Relaxed structures: Pnma HfSi(110) on I41/amd BaCu2O2(001)

3 cells of HfSi(110) on 4 of BaCu2O2(001), with [1-10] along [110]; the film is strained by +3.0% and +2.9% in the plane and −1.2% along its normal. The learned potential PET-MAD placed the film on the substrate, for up to three pairs of terminations. DFT then relaxed up to 6 Å on each side of the interface, with the rest of the substrate held and the rest of the film rigid, and the same atoms of each slab alone.

The interface (32 Ba, 64 Cu, 42 Hf, 64 O and 42 Si atoms), relaxed in r2SCAN+rVV10:
244
Lattice="5.6927 5.6927 0 -11.3854 11.3854 0 0 0 44.8" pbc="T T F"
Cu -0.014 1.822 7.243
Ba -2.847 5.625 7.178
Ba 2.846 5.625 7.178
O -0.036 5.711 7.214
O 5.657 5.711 7.214
Cu -5.706 7.514 7.243
Cu -0.014 7.514 7.243
Ba -8.54 11.318 7.178
Ba -2.847 11.318 7.178
O -5.729 11.404 7.214
O -0.036 11.404 7.214
Cu -5.706 13.207 7.243
O -2.853 2.892 7.594
O 2.84 2.892 7.594
O -8.545 8.584 7.594
O -2.853 8.584 7.594
Cu -1.497 2.895 8.793
Cu 1.48 2.893 8.786
Cu -7.19 8.588 8.793
Cu -4.212 8.586 8.786
Cu -1.497 8.588 8.793
Cu 1.48 8.586 8.786
Cu -7.19 14.281 8.793
Cu -4.212 14.279 8.786
Ba -0.005 0.007 9.818
Ba -5.698 5.7 9.818
Ba -0.006 5.7 9.818
Ba -5.698 11.393 9.818
O -0.005 2.953 9.854
O -2.85 5.698 9.896
O 2.843 5.698 9.896
O -5.698 8.646 9.854
O -0.005 8.646 9.854
O -8.543 11.391 9.896
O -2.85 11.391 9.896
O -5.698 14.338 9.854
Cu -2.848 4.246 11.041
Cu 2.845 4.246 11.041
Cu -8.541 9.939 11.041
Cu -2.848 9.939 11.041
Cu -2.848 7.136 11.054
Cu 2.845 7.136 11.054
Cu -8.54 12.829 11.054
Cu -2.848 12.829 11.054
O -2.846 2.846 12.254
O 2.846 2.846 12.254
O -8.539 8.539 12.254
O -2.846 8.539 12.254
Ba 0 2.846 12.357
Ba -5.693 8.539 12.357
Ba 0 8.539 12.357
Ba -5.693 14.232 12.357
O 0 0 12.461
O -5.693 5.693 12.461
O 0 5.693 12.461
O -5.693 11.385 12.461
Cu -4.269 5.693 13.611
Cu -1.423 5.693 13.611
Cu 1.423 5.693 13.611
Cu 4.269 5.693 13.611
Cu -9.962 11.385 13.611
Cu -7.116 11.385 13.611
Cu -4.269 11.385 13.611
Cu -1.423 11.385 13.611
O -2.846 5.693 14.761
O 2.846 5.693 14.761
O -8.539 11.385 14.761
O -2.846 11.385 14.761
Ba -2.846 2.846 14.864
Ba 2.846 2.846 14.864
Ba -8.539 8.539 14.864
Ba -2.846 8.539 14.864
O 0 2.846 14.968
O -5.693 8.539 14.968
O 0 8.539 14.968
O -5.693 14.232 14.968
Cu 0 1.423 16.118
Cu 0 4.269 16.118
Cu -5.693 7.116 16.118
Cu 0 7.116 16.118
Cu -5.693 9.962 16.118
Cu 0 9.962 16.118
Cu -5.693 12.809 16.118
Cu -5.693 15.655 16.118
O 0 0 17.267
O -5.693 5.693 17.267
O 0 5.693 17.267
O -5.693 11.385 17.267
Ba -2.846 5.693 17.371
Ba 2.846 5.693 17.371
Ba -8.539 11.385 17.371
Ba -2.846 11.385 17.371
O -2.846 2.846 17.475
O 2.846 2.846 17.475
O -8.539 8.539 17.475
O -2.846 8.539 17.475
Cu -1.423 2.846 18.624
Cu 1.423 2.846 18.624
Cu -7.116 8.539 18.624
Cu -4.269 8.539 18.624
Cu -1.423 8.539 18.624
Cu 1.423 8.539 18.624
Cu -7.116 14.232 18.624
Cu -4.269 14.232 18.624
O 0 2.846 19.774
O -5.693 8.539 19.774
O 0 8.539 19.774
O -5.693 14.232 19.774
Ba 0 0 19.878
Ba -5.693 5.693 19.878
Ba 0 5.693 19.878
Ba -5.693 11.385 19.878
O -2.846 5.693 19.981
O 2.846 5.693 19.981
O -8.539 11.385 19.981
O -2.846 11.385 19.981
Cu 2.817 4.249 21.132
Cu -2.889 4.266 21.112
Cu -2.817 7.127 21.067
Cu 2.752 7.098 21.107
Cu -8.533 9.953 21.137
Cu -2.845 9.965 21.052
Cu -8.566 12.832 21.106
Cu -2.842 12.817 21.163
O -2.824 8.562 22.159
Ba -0.308 2.641 22.268
O 2.767 2.833 22.287
O 0.403 5.407 22.316
O 2.719 8.519 22.253
O -8.458 8.556 22.317
O -0.185 11.39 22.322
Ba -5.676 8.602 22.367
Ba 0.039 8.599 22.363
O -5.76 11.405 22.659
Ba -5.722 14.277 22.765
O -11.255 11.381 22.874
Cu -1.287 5.576 22.973
Cu -4.244 5.701 23.064
Cu 1.795 5.826 23.456
Cu -1.349 11.338 23.704
Cu -4.306 11.408 23.814
O -2.744 5.61 24.029
Cu -9.885 11.169 24.11
Cu -6.947 11.371 24.07
Cu 4.756 5.733 24.532
Ba -2.579 8.076 24.567
Ba 1.778 2.594 24.727
O 2.906 6.284 24.857
O -2.725 11.482 24.898
Cu -0.022 5.556 24.98
Ba -3.152 3.303 25.097
Ba -7.951 8.45 25.087
O -4.674 13.676 25.103
O -0.246 9.916 25.21
O -8.387 11.394 25.246
O -0.509 3.732 25.419
O -5.012 7.992 25.422
Cu -5.331 10.095 25.66
Cu -5.246 5.988 26.034
Si -3.316 10.891 26.443
Si 0.218 7.007 26.609
Si -7.295 14.597 26.556
Cu -5.786 16.412 26.666
Hf 2.885 5.702 26.81
Hf -5.015 13.193 26.945
Hf -0.912 9.479 27.036
Hf -7.99 11.946 27.246
Hf -0.348 4.351 27.346
Hf -4.321 8.225 27.418
Si -1.867 6.9 27.745
Si 2.072 3.161 27.807
Si -5.648 10.67 27.851
Si -2.266 2.565 28.095
Si -6.169 6.377 28.132
Si -9.793 10.065 28.072
Hf 0.248 1.21 28.588
Hf -3.581 5.029 28.645
Hf -7.361 8.809 28.746
Hf 0.9 7.628 29.089
Hf -2.955 11.412 29.057
Hf -6.705 15.195 29.137
Si 3.424 6.242 29.477
Si -0.365 10.046 29.549
Si -4.2 13.819 29.504
Si -8.524 13.221 29.74
Si -0.945 5.663 29.766
Si -4.745 9.47 29.788
Hf 1.51 4.415 30.222
Hf -2.297 8.213 30.206
Hf -6.121 11.978 30.212
Hf -1.617 3.137 30.69
Hf -5.421 6.952 30.689
Hf -9.221 10.721 30.674
Si 0.813 1.902 31.109
Si -2.983 5.698 31.132
Si -6.787 9.491 31.18
Si 2.141 7.012 31.422
Si -1.674 10.82 31.43
Si -5.455 14.605 31.445
Hf 4.682 5.66 31.816
Hf 0.895 9.444 31.832
Hf -2.915 13.247 31.837
Hf -0.382 6.307 32.349
Hf -4.177 10.102 32.349
Hf -7.972 13.897 32.349
Si 2.187 4.953 32.759
Si -1.608 8.748 32.759
Si -5.403 12.543 32.759
Si -2.177 4.371 33.025
Si -5.972 8.166 33.025
Si -9.768 11.962 33.025
Hf 0.256 3.147 33.479
Hf -3.539 6.942 33.479
Hf -7.334 10.738 33.479
Hf 2.846 7.563 33.971
Hf -0.95 11.358 33.971
Hf -4.745 15.153 33.971
Si -0.402 0.599 34.341
Si -4.197 4.394 34.341
Si -7.992 8.189 34.341
Si 0.893 5.734 34.657
Si -2.902 9.53 34.657
Si -6.697 13.325 34.657
Hf 3.461 4.372 35.087
Hf -0.334 8.167 35.087
Hf -4.129 11.962 35.087
Hf -1.606 5.115 35.503
Hf -5.401 8.91 35.503
Hf -9.196 12.705 35.503
Si 0.899 3.787 36.172
Si -2.896 7.582 36.172
Si -6.691 11.377 36.172
Si 2.333 8.983 36.445
Si -1.462 12.778 36.445
Si -5.257 16.573 36.445
Hf -1.029 1.887 36.538
Hf -4.824 5.682 36.538
Hf -8.62 9.477 36.538
Hf 1.723 6.433 37.025
Hf -2.072 10.228 37.025
Hf -5.867 14.024 37.025
Si 4.09 5.059 37.665
Si 0.295 8.854 37.665
Si -3.501 12.649 37.665

The strained slab of Pnma HfSi(110) alone (42 Hf and 42 Si atoms), relaxed in r2SCAN+rVV10:
84
Lattice="5.6927 5.6927 0 -11.3854 11.3854 0 0 0 25.6" pbc="T T F"
Si 0.247 7.025 7.224
Si -3.548 10.82 7.224
Si -7.343 14.615 7.224
Hf 2.621 5.65 7.845
Hf -1.174 9.445 7.845
Hf -4.97 13.24 7.845
Hf -0.338 4.505 8.326
Hf -4.133 8.3 8.326
Hf -7.929 12.095 8.326
Si 1.976 3.099 8.386
Si -1.819 6.894 8.386
Si -5.614 10.689 8.386
Si -2.262 2.605 8.697
Si -6.057 6.4 8.697
Si -9.852 10.195 8.697
Hf 0.245 1.284 9.361
Hf -3.55 5.079 9.361
Hf -7.345 8.874 9.361
Hf 0.886 7.679 9.784
Hf -2.909 11.474 9.784
Hf -6.704 15.269 9.784
Si 3.445 6.321 10.217
Si -0.35 10.116 10.217
Si -4.145 13.911 10.217
Si -0.955 5.773 10.521
Si -4.75 9.568 10.521
Si -8.546 13.363 10.521
Hf 1.495 4.494 10.918
Hf -2.3 8.289 10.918
Hf -6.095 12.084 10.918
Hf -1.621 3.22 11.384
Hf -5.416 7.015 11.384
Hf -9.211 10.81 11.384
Si 0.815 1.987 11.86
Si -2.98 5.782 11.86
Si -6.775 9.577 11.86
Si 2.151 7.1 12.127
Si -1.644 10.895 12.127
Si -5.439 14.69 12.127
Hf 4.697 5.738 12.529
Hf 0.902 9.533 12.529
Hf -2.893 13.328 12.529
Hf -0.362 6.389 13.057
Hf -4.157 10.184 13.057
Hf -7.952 13.979 13.057
Si 2.208 5.035 13.467
Si -1.587 8.83 13.467
Si -5.383 12.625 13.467
Si -2.157 4.454 13.734
Si -5.952 8.249 13.734
Si -9.747 12.044 13.734
Hf 0.276 3.23 14.187
Hf -3.519 7.025 14.187
Hf -7.314 10.82 14.187
Hf 2.866 7.645 14.679
Hf -0.929 11.441 14.679
Hf -4.724 15.236 14.679
Si -0.381 0.681 15.05
Si -4.176 4.476 15.05
Si -7.971 8.271 15.05
Si 0.913 5.817 15.365
Si -2.882 9.612 15.365
Si -6.677 13.407 15.365
Hf 3.481 4.454 15.796
Hf -0.314 8.249 15.796
Hf -4.109 12.044 15.796
Hf -1.585 5.197 16.212
Hf -5.381 8.992 16.212
Hf -9.176 12.787 16.212
Si 0.92 3.869 16.881
Si -2.876 7.664 16.881
Si -6.671 11.46 16.881
Hf -1.009 1.97 17.246
Si -3.34 3.372 17.153
Hf -4.804 5.765 17.246
Si -7.135 7.167 17.153
Hf -8.599 9.56 17.246
Si -10.93 10.962 17.153
Hf 1.743 6.516 17.734
Hf -2.052 10.311 17.734
Hf -5.847 14.106 17.734
Si 4.11 5.141 18.373
Si 0.315 8.936 18.373
Si -3.48 12.732 18.373

The interface (32 Ba, 64 Cu, 42 Hf, 64 O and 42 Si atoms), relaxed in r2SCAN+rVV10:
244
Lattice="5.6927 5.6927 0 -11.3854 11.3854 0 0 0 44.8" pbc="T T F"
Cu -0.014 1.822 7.319
Ba -2.847 5.625 7.254
Ba 2.846 5.625 7.254
O -0.036 5.711 7.29
O 5.657 5.711 7.29
Cu -5.706 7.514 7.319
Cu -0.014 7.514 7.319
Ba -8.54 11.318 7.254
Ba -2.847 11.318 7.254
O -5.729 11.404 7.29
O -0.036 11.404 7.29
Cu -5.706 13.207 7.319
O -2.853 2.892 7.67
O 2.84 2.892 7.67
O -8.545 8.584 7.67
O -2.853 8.584 7.67
Cu -1.497 2.895 8.869
Cu 1.48 2.893 8.863
Cu -7.19 8.588 8.869
Cu -4.212 8.586 8.863
Cu -1.497 8.588 8.869
Cu 1.48 8.586 8.863
Cu -7.19 14.281 8.869
Cu -4.212 14.279 8.863
Ba -0.005 0.007 9.894
O -0.005 2.953 9.931
Ba -5.698 5.7 9.894
Ba -0.006 5.7 9.894
O -5.698 8.646 9.931
O -0.005 8.646 9.931
Ba -5.698 11.393 9.894
O -5.698 14.338 9.931
O -2.85 5.698 9.972
O 2.843 5.698 9.972
O -8.543 11.391 9.972
O -2.85 11.391 9.972
Cu -2.848 4.246 11.118
Cu 2.845 4.246 11.118
Cu -2.848 7.136 11.13
Cu 2.845 7.136 11.13
Cu -8.541 9.939 11.118
Cu -2.848 9.939 11.118
Cu -8.54 12.829 11.13
Cu -2.848 12.829 11.13
O -2.846 2.846 12.33
O 2.846 2.846 12.33
O -8.539 8.539 12.33
O -2.846 8.539 12.33
Ba 0 2.846 12.434
Ba -5.693 8.539 12.434
Ba 0 8.539 12.434
Ba -5.693 14.232 12.434
O 0 0 12.538
O -5.693 5.693 12.538
O 0 5.693 12.538
O -5.693 11.385 12.538
Cu -4.269 5.693 13.687
Cu -1.423 5.693 13.687
Cu 1.423 5.693 13.687
Cu 4.269 5.693 13.687
Cu -9.962 11.385 13.687
Cu -7.116 11.385 13.687
Cu -4.269 11.385 13.687
Cu -1.423 11.385 13.687
O -2.846 5.693 14.837
O 2.846 5.693 14.837
O -8.539 11.385 14.837
O -2.846 11.385 14.837
Ba -2.846 2.846 14.941
Ba 2.846 2.846 14.941
Ba -8.539 8.539 14.941
Ba -2.846 8.539 14.941
O 0 2.846 15.044
O -5.693 8.539 15.044
O 0 8.539 15.044
O -5.693 14.232 15.044
Cu 0 1.423 16.194
Cu 0 4.269 16.194
Cu -5.693 7.116 16.194
Cu 0 7.116 16.194
Cu -5.693 9.962 16.194
Cu 0 9.962 16.194
Cu -5.693 12.809 16.194
Cu -5.693 15.655 16.194
O 0 0 17.344
O -5.693 5.693 17.344
O 0 5.693 17.344
O -5.693 11.385 17.344
Ba -2.846 5.693 17.448
Ba 2.846 5.693 17.448
Ba -8.539 11.385 17.448
Ba -2.846 11.385 17.448
O -2.846 2.846 17.551
O 2.846 2.846 17.551
O -8.539 8.539 17.551
O -2.846 8.539 17.551
Cu -1.423 2.846 18.701
Cu 1.423 2.846 18.701
Cu -7.116 8.539 18.701
Cu -4.269 8.539 18.701
Cu -1.423 8.539 18.701
Cu 1.423 8.539 18.701
Cu -7.116 14.232 18.701
Cu -4.269 14.232 18.701
O 0 2.846 19.851
O -5.693 8.539 19.851
O 0 8.539 19.851
O -5.693 14.232 19.851
Ba 0 0 19.954
Ba -5.693 5.693 19.954
Ba 0 5.693 19.954
Ba -5.693 11.385 19.954
O -2.846 5.693 20.058
O 2.846 5.693 20.058
O -8.539 11.385 20.058
O -2.846 11.385 20.058
Cu -2.801 7.153 21.129
Cu -2.826 4.25 21.17
Cu 2.83 4.265 21.21
Cu 2.861 7.103 21.216
Cu -8.539 9.966 21.24
Cu -2.812 9.978 21.198
Cu -8.566 12.811 21.196
Cu -2.836 12.817 21.232
O -2.754 8.539 22.297
O -2.838 2.848 22.352
O 2.801 2.836 22.355
Ba 0.13 8.622 22.377
Ba -5.662 14.22 22.391
O -2.884 14.238 22.398
O -5.435 5.662 22.537
O -5.971 11.269 22.511
O -11.206 11.522 22.526
Ba -0.075 2.837 22.576
O -0.48 5.748 22.647
Ba -5.553 8.419 22.56
Cu -1.421 11.563 23.178
Cu 4.218 5.642 23.272
Cu -4.361 11.368 23.302
Cu 1.099 5.631 23.502
Cu -9.884 11.319 23.77
Cu -1.795 6.011 23.902
Cu -7.147 11.134 23.88
O 2.706 5.492 24.287
O -2.872 11.595 24.278
Cu -4.661 5.336 24.479
Ba -2.219 9.181 24.764
O -5.825 14.931 24.824
Ba 3.04 3.056 24.945
O -3.189 6.47 25.028
Ba 2.619 7.965 24.992
O 0.373 9.313 25.013
O -4.822 8.473 25.071
O -8.553 11.117 25.052
O -0.528 2.953 25.203
Ba -3.574 13.714 25.328
Cu -0.15 5.809 25.753
Cu -5.891 9.842 25.823
Cu -5.443 16.3 25.999
Hf -4.358 7.221 26.535
Cu 0.489 10.053 26.886
Hf -0.41 3.447 27.045
Hf -8.028 11.119 27.006
Si 0.775 0.943 27.413
Si -2.906 4.602 27.402
Si -6.912 8.543 27.472
Si 1.319 5.445 27.583
Si -6.379 13.059 27.674
Si -2.678 9.096 27.797
Hf -1.193 6.585 28.19
Hf 2.61 2.833 28.305
Hf -4.987 10.482 28.262
Hf -1.802 11.688 28.598
Hf 1.952 7.889 28.73
Hf -5.628 15.511 28.675
Si 3.349 5.394 28.894
Si -0.495 9.132 28.874
Si -4.231 12.993 28.863
Si -5.53 7.813 29.237
Si -9.369 11.602 29.341
Si -1.774 3.972 29.373
Hf -4.346 5.349 29.65
Hf -0.548 1.54 29.763
Hf -8.161 9.168 29.758
Hf 0.725 4.714 30.232
Hf -3.093 8.461 30.317
Hf -6.861 12.286 30.265
Si 1.937 2.256 30.716
Si -1.852 6.041 30.672
Si -5.634 9.831 30.694
Si -1.265 10.408 30.907
Si 2.543 6.587 30.968
Si -5.054 14.191 30.952
Hf 3.879 4.085 31.384
Hf 0.08 7.883 31.35
Hf -3.702 11.687 31.352
Hf -6.268 7.231 31.837
Hf -2.502 3.441 31.876
Hf -10.081 11.03 31.871
Si 4.573 6.569 32.301
Si 0.774 10.379 32.256
Si -3.007 14.156 32.288
Si -0.55 5.28 32.585
Si -4.345 9.075 32.585
Si -8.14 12.87 32.585
Hf 0.696 2.848 32.974
Hf -3.099 6.643 32.974
Hf -6.894 10.438 32.974
Hf 1.947 5.911 33.523
Hf -1.848 9.706 33.523
Hf -5.643 13.501 33.523
Si 3.215 3.484 33.929
Si -0.581 7.28 33.929
Si -4.376 11.075 33.929
Si -1.939 2.168 34.156
Si -5.734 5.963 34.156
Si -9.529 9.758 34.156
Hf 5.134 5.293 34.616
Hf 1.339 9.088 34.616
Hf -2.456 12.884 34.616
Hf -1.26 4.66 35.111
Hf -5.056 8.455 35.111
Hf -8.851 12.25 35.111
Si 0.097 2.141 35.48
Si -3.698 5.936 35.48
Si -7.494 9.731 35.48
Si 0.627 6.466 35.976
Si -3.168 10.261 35.976
Si -6.963 14.056 35.976
Hf 1.915 4.028 36.205
Hf -1.88 7.823 36.205
Hf -5.675 11.618 36.205
Hf 3.202 7.15 36.623
Hf -0.593 10.945 36.623
Hf -4.388 14.74 36.623
Si 4.415 4.725 37.259
Si 0.62 8.52 37.259
Si -3.175 12.315 37.259
Si -0.561 3.231 37.516
Si -4.356 7.027 37.516
Si -8.151 10.822 37.516
Hf 0.697 0.727 37.571
Hf -3.098 4.522 37.571
Hf -6.893 8.317 37.571

The strained slab of Pnma HfSi(110) alone (42 Hf and 42 Si atoms), relaxed in r2SCAN+rVV10:
84
Lattice="5.6927 5.6927 0 -11.3854 11.3854 0 0 0 24" pbc="T T F"
Si 0.834 0.864 6.902
Hf -0.466 3.42 6.859
Si -2.961 4.659 6.902
Hf -4.261 7.215 6.859
Si -6.756 8.454 6.902
Hf -8.056 11.01 6.859
Si 1.223 5.376 7.154
Si -2.572 9.171 7.154
Si -6.367 12.966 7.154
Hf 2.605 2.784 7.789
Hf -1.19 6.579 7.789
Hf -4.985 10.374 7.789
Hf 1.948 7.892 8.218
Hf -1.847 11.687 8.218
Hf -5.642 15.482 8.218
Si 3.3 5.373 8.435
Si -0.495 9.168 8.435
Si -4.29 12.963 8.435
Si -1.865 4.005 8.948
Si -5.66 7.8 8.948
Si -9.455 11.595 8.948
Hf -0.596 1.558 9.293
Hf -4.391 5.354 9.293
Hf -8.186 9.149 9.293
Hf 0.674 4.673 9.816
Hf -3.121 8.468 9.816
Hf -6.916 12.263 9.816
Si 1.92 2.243 10.263
Si -1.875 6.038 10.263
Si -5.67 9.833 10.263
Si 2.492 6.578 10.504
Si -1.303 10.373 10.504
Si -5.098 14.168 10.504
Hf 3.849 4.064 10.924
Hf 0.054 7.859 10.924
Hf -3.741 11.654 10.924
Hf -2.528 3.41 11.439
Hf -6.323 7.205 11.439
Hf -10.118 11.001 11.439
Si 4.537 6.552 11.843
Si 0.742 10.347 11.843
Si -3.053 14.142 11.843
Si -0.586 5.256 12.149
Si -4.381 9.051 12.149
Si -8.176 12.846 12.149
Hf 0.66 2.824 12.538
Hf -3.135 6.619 12.538
Hf -6.93 10.414 12.538
Hf 1.911 5.887 13.087
Hf -1.884 9.682 13.087
Hf -5.679 13.477 13.087
Si 3.178 3.461 13.493
Si -0.617 7.256 13.493
Si -4.412 11.051 13.493
Si -1.975 2.144 13.719
Si -5.77 5.939 13.719
Si -9.566 9.734 13.719
Hf 5.098 5.269 14.18
Hf 1.303 9.065 14.18
Hf -2.492 12.86 14.18
Hf -1.297 4.636 14.675
Hf -5.092 8.431 14.675
Hf -8.887 12.226 14.675
Si 0.061 2.117 15.044
Si -3.735 5.912 15.044
Si -7.53 9.707 15.044
Si 0.591 6.442 15.54
Si -3.204 10.237 15.54
Si -6.999 14.032 15.54
Hf 1.879 4.004 15.769
Hf -1.916 7.8 15.769
Hf -5.711 11.595 15.769
Hf 3.166 7.126 16.187
Hf -0.629 10.921 16.187
Hf -4.424 14.716 16.187
Si 4.379 4.701 16.823
Si 0.584 8.496 16.823
Si -3.211 12.291 16.823
Hf 0.661 0.703 17.135
Si -0.597 3.208 17.08
Hf -3.134 4.498 17.135
Si -4.392 7.003 17.08
Hf -6.929 8.293 17.135
Si -8.188 10.798 17.08
